Crystal record: HfZn3Al3 (R-3m)

This crystal was built from HfZn3Ga3 (R-3m; itself a constructed crystal) by replacing Ga by Al.

How was it computed?
Structure relaxed by r2SCAN in a DFT program. Relaxed separately: the hybrid HSE06, the machine-learned potential SevenNet-0 and the hybrid HSEsol.

Computing times, on virtual CPUs of a shared AMD EPYC server
Method | k-points | One run
r2SCAN | 8×8×8 | 44 s on 1 CPU
r2SCAN+SOC | 8×8×8 | 1.7 min on 1 CPU
HSEsol | 7×7×7 | 41 s on 6 CPUs
HSE06 | 7×7×7 | 48 s on 6 CPUs
SevenNet-0 | n/a | under 1 s on 1 CPU
One run is the wall time to compute the 7-atom cell from scratch, at fixed geometry with those k-points, plus any analysis of its bands, orbitals and charges, which differs between methods.

HSE06 tends to make a metal's bands too wide and its moments too large, so a GGA is often nearer to measurement. HSEsol tends to make a metal's bands too wide and its moments too large, so a GGA is often nearer to measurement. HSEsol is HSE06's screened hybrid on PBEsol in place of PBE. The density of states is a broadened average over interpolated bands, and can be 20% or more from the value at the Fermi level itself.

What does the calculation predict?
Property | r2SCAN | HSE06 | SevenNet-0 | HSEsol
Formation energy (eV/atom) | −0.153 | −0.166 | −0.133 | n/a
Volume per atom (Å³) | 17.87 | 18.32 | 18.33 | 17.81
Bulk modulus (GPa) | 89 | 83 | 79 | 89
Density of states within 0.4 eV of E_F (states/eV per atom) | 0.31 | 0.25 | n/a | 0.25
Shear modulus (GPa) | 55 | 55 | 30 | 57
Debye temperature from elasticity (K) | 382 | 381 | 284 | 388

It has no band gap in r2SCAN, and the states at the Fermi level are mainly Hf d and Al p. It has none in HSEsol or HSE06 either.

What is known of its stability?
At 0 K, PBEsol in a DFT program finds no imaginary vibration at the zone centre.

Where are the atoms?
The crystal is trigonal (R-3m). Its primitive cell in POSCAR format:
HfZn3Al3
1.0
2.7853 1.6081 4.6557
-2.7853 1.6081 4.6557
0 -3.2162 4.6557
Zn Al Hf
3 3 1
Direct
0 0 0.5
0.5 0 0
0 0.5 0
0.5 0.5 0
0 0.5 0.5
0.5 0 0.5
0 0 0